Relaxed structures from a DFT study of the aqueous oxidation of the Si-Si bond of Si(OH)3-SiH3 (a cluster model of silicon) by HO2⁻; 3 further explicit waters, multistep oxidation

They can include metastable forms and fragments. Learned potentials proposed many of the starting structures.

The reactants' complex (13 H, 8 O and 2 Si atoms, charge -1, singlet), relaxed in B3LYP-D4 in a continuum of water:
23
pbc="F F F"
O 1.341 0.424 1.315
Si -0.325 0.261 1.373
O -0.633 -1.297 1.852
O -0.96 0.662 -0.044
Si -1.13 1.59 3.135
O 0.462 2.402 -1.315
O 1.78 1.867 -1.055
O -0.251 -3.145 -0.164
O -0.625 -1.093 -1.928
O 1.74 -0.121 -2.852
H 1.646 0.952 0.542
H -0.494 -2.009 1.178
H -0.144 1.745 -0.813
H -0.84 3.032 2.885
H -0.515 1.248 4.45
H -2.607 1.47 3.303
H 1.857 1.139 -1.739
H -0.43 -2.509 -0.9
H -0.966 -3.798 -0.213
H -1.384 -1.092 -2.531
H -0.823 -0.393 -1.213
H 0.883 -0.539 -2.577
H 2.417 -0.796 -2.69

The products' complex (13 H, 8 O and 2 Si atoms, charge -1, singlet), relaxed in B3LYP-D4 in a continuum of water:
23
pbc="F F F"
O -0.859 -2.406 -0.223
Si -0.37 -0.904 -0.695
O 0.972 -0.386 -0.013
O -0.311 -1.046 -2.336
Si -1.81 1.516 0.548
O -1.617 0.152 -0.344
O -0.713 -2.655 2.516
O 1.078 -0.605 2.584
O 1.961 1.796 -1.044
O 0.811 1.211 -3.446
H -0.044 -1.934 2.655
H -0.839 -2.572 0.751
H 0.076 -0.271 -2.812
H -0.928 2.606 0.061
H -3.224 1.946 0.424
H -1.504 1.268 1.981
H -0.275 -3.468 2.812
H 1.056 -0.475 1.578
H 0.662 0.189 2.95
H 1.587 0.965 -0.597
H 1.495 2.536 -0.628
H 1.289 1.509 -2.628
H 1.508 1.026 -4.093

An intermediate (13 H, 8 O and 2 Si atoms, charge -1, singlet), relaxed in B3LYP-D4 in a continuum of water:
23
pbc="F F F"
O 0.394 -1.425 2.242
Si 0.141 -1.241 0.583
O 1.385 -0.342 -0.182
O 0.808 -2.813 0.23
Si -1.753 -1.829 -0.719
O -0.832 0.299 0.87
O -0.388 1.17 1.968
O -1.583 2.115 -0.998
O 1.701 2.243 0.562
O 0.413 0.886 -2.566
H 0.183 -0.604 2.719
H 2.134 -0.893 -0.455
H 2.499 2.36 1.101
H -1.368 -2.583 -1.948
H -2.642 -0.723 -1.173
H -2.626 -2.755 0.067
H 1.506 -3.099 0.839
H -1.341 1.451 -0.3
H -1.247 2.959 -0.664
H 0.355 1.681 1.552
H 1.753 1.317 0.219
H 0.819 0.431 -1.799
H -0.314 1.397 -2.149
